Relaxed structures: Fm-3m PbSe(100) on P63/m AcCl3(11-20)

3 cells of PbSe(100) on 1 of AcCl3(11-20), with [011] along [0001]; the film is strained by +4.8% and +1.1% in the plane and −0.7% along its normal. The learned potential PET-MAD placed the film on the substrate, for up to three pairs of terminations. DFT then relaxed up to 6 Å on each side of the interface, with the rest of the substrate held and the rest of the film rigid, and the same atoms of each slab alone.

The interface (10 Ac, 30 Cl, 24 Pb and 24 Se atoms), relaxed in r2SCAN+rVV10:
88
Lattice="4.5523 0 0 0 13.1804 0 0 0 56" pbc="T T F"
Cl 3.413 11.063 6.669
Cl 1.135 0.574 7.338
Cl 1.134 3.831 7.643
Ac 3.407 2.171 8.648
Ac 1.135 11.063 8.599
Cl 3.415 9.102 9.297
Cl 3.417 12.595 9.881
Cl 3.417 4.651 10.293
Cl 1.138 1.874 10.617
Cl 1.142 7.182 11.064
Cl 1.143 10.66 11.561
Ac 1.138 4.393 12.271
Ac 3.414 8.787 12.271
Cl 3.414 2.542 13.078
Cl 3.414 6.018 13.47
Cl 3.414 11.21 14.069
Cl 1.138 8.56 14.278
Cl 1.138 0.572 14.876
Cl 1.138 4.048 15.268
Ac 3.414 2.197 16.076
Ac 1.138 10.984 16.076
Cl 3.414 9.132 16.883
Cl 3.414 12.608 17.275
Cl 3.414 4.62 17.873
Cl 1.138 1.97 18.082
Cl 1.138 7.162 18.681
Cl 1.138 10.638 19.073
Ac 1.138 4.393 19.88
Ac 3.414 8.787 19.88
Cl 3.41 2.517 20.655
Cl 3.413 6.012 21.066
Cl 3.422 11.167 21.687
Cl 1.144 8.518 21.888
Cl 1.129 0.457 22.412
Cl 1.126 4.058 22.845
Ac 3.389 2.091 23.601
Ac 1.156 10.87 23.688
Cl 3.445 9.216 24.619
Cl 3.416 12.586 24.893
Cl 1.098 2.135 25.446
Se 3.267 6.292 28.047
Pb 0.643 8.494 28.067
Se 3.27 10.717 28.086
Pb 0.685 12.951 28.123
Se 3.29 1.935 28.159
Pb 0.716 4.123 28.158
Se 0.937 8.502 30.935
Pb 3.081 1.917 31.022
Se 0.949 4.123 31.022
Pb 3.08 6.319 30.961
Pb 3.075 10.699 30.958
Se 0.945 12.9 30.982
Se 3.17 1.918 34.15
Pb 0.894 4.115 34.15
Se 3.17 6.311 34.15
Pb 0.894 8.508 34.15
Se 3.17 10.705 34.15
Pb 0.894 12.902 34.15
Pb 3.17 1.918 37.201
Se 0.894 4.115 37.201
Pb 3.17 6.311 37.201
Se 0.894 8.508 37.201
Pb 3.17 10.705 37.201
Se 0.894 12.902 37.201
Se 3.17 1.918 40.252
Pb 0.894 4.115 40.252
Se 3.17 6.311 40.252
Pb 0.894 8.508 40.252
Se 3.17 10.705 40.252
Pb 0.894 12.902 40.252
Pb 3.17 1.918 43.303
Se 0.894 4.115 43.303
Pb 3.17 6.311 43.303
Se 0.894 8.508 43.303
Pb 3.17 10.705 43.303
Se 0.894 12.902 43.303
Se 3.158 1.907 46.511
Pb 0.893 4.112 46.533
Se 3.158 6.3 46.511
Pb 0.893 8.505 46.533
Se 3.158 10.694 46.511
Pb 0.893 12.899 46.533
Pb 3.164 1.921 49.355
Se 0.887 4.098 49.396
Pb 3.164 6.315 49.355
Se 0.887 8.491 49.396
Pb 3.164 10.708 49.355
Se 0.887 12.885 49.396

The slab of P63/m AcCl3(11-20) alone (10 Ac and 30 Cl atoms), relaxed in r2SCAN+rVV10:
40
Lattice="4.5523 0 0 0 13.1804 0 0 0 32" pbc="T T F"
Cl 3.413 11.063 6.59
Cl 1.135 0.574 7.259
Cl 1.134 3.831 7.564
Ac 1.135 11.063 8.52
Ac 3.407 2.171 8.569
Cl 3.415 9.102 9.217
Cl 3.417 12.595 9.802
Cl 3.417 4.651 10.214
Cl 1.138 1.874 10.537
Cl 1.142 7.182 10.985
Cl 1.143 10.66 11.482
Ac 1.138 4.393 12.191
Ac 3.414 8.787 12.191
Cl 3.414 2.542 12.999
Cl 3.414 6.018 13.391
Cl 3.414 11.21 13.989
Cl 1.138 8.56 14.198
Cl 1.138 0.572 14.797
Cl 1.138 4.048 15.189
Ac 3.414 2.197 15.996
Ac 1.138 10.984 15.996
Cl 3.414 9.132 16.804
Cl 3.414 12.608 17.196
Cl 3.414 4.62 17.794
Cl 1.138 1.97 18.003
Cl 1.138 7.162 18.601
Cl 1.138 10.638 18.994
Ac 1.138 4.393 19.801
Ac 3.414 8.787 19.801
Cl 3.414 2.547 20.633
Cl 3.414 6.027 20.984
Cl 3.414 11.223 21.576
Cl 1.138 8.554 21.815
Cl 1.136 0.547 22.407
Cl 1.136 4.095 22.796
Ac 3.412 2.167 23.634
Ac 1.137 10.951 23.576
Cl 3.413 9.34 24.571
Cl 3.413 12.632 24.856
Cl 1.136 2.244 25.523

The strained slab of Fm-3m PbSe(100) alone (24 Pb and 24 Se atoms), relaxed in r2SCAN+rVV10:
48
Lattice="4.5523 0 0 0 13.1804 0 0 0 34.56" pbc="T T F"
Se 3.27 1.89 6.618
Pb 0.676 4.098 6.638
Se 3.274 6.285 6.618
Pb 0.677 8.492 6.635
Se 3.271 10.684 6.618
Pb 0.673 12.884 6.635
Pb 3.109 1.896 9.495
Se 0.926 4.085 9.495
Pb 3.11 6.293 9.495
Se 0.927 8.488 9.495
Pb 3.111 10.692 9.495
Se 0.931 12.878 9.497
Se 3.105 1.903 12.696
Pb 0.829 4.1 12.696
Se 3.105 6.296 12.696
Pb 0.829 8.493 12.696
Se 3.105 10.69 12.696
Pb 0.829 12.886 12.696
Pb 3.105 1.903 15.747
Se 0.829 4.1 15.747
Pb 3.105 6.296 15.747
Se 0.829 8.493 15.747
Pb 3.105 10.69 15.747
Se 0.829 12.886 15.747
Se 3.105 1.903 18.799
Pb 0.829 4.1 18.799
Se 3.105 6.296 18.799
Pb 0.829 8.493 18.799
Se 3.105 10.69 18.799
Pb 0.829 12.886 18.799
Pb 3.105 1.903 21.85
Se 0.829 4.1 21.85
Pb 3.105 6.296 21.85
Se 0.829 8.493 21.85
Pb 3.105 10.69 21.85
Se 0.829 12.886 21.85
Se 3.093 1.892 25.057
Pb 0.828 4.097 25.08
Se 3.093 6.285 25.057
Pb 0.828 8.49 25.08
Se 3.093 10.679 25.057
Pb 0.828 12.883 25.08
Pb 3.099 1.906 27.902
Se 0.822 4.083 27.942
Pb 3.099 6.3 27.902
Se 0.822 8.476 27.942
Pb 3.099 10.693 27.902
Se 0.822 12.87 27.942
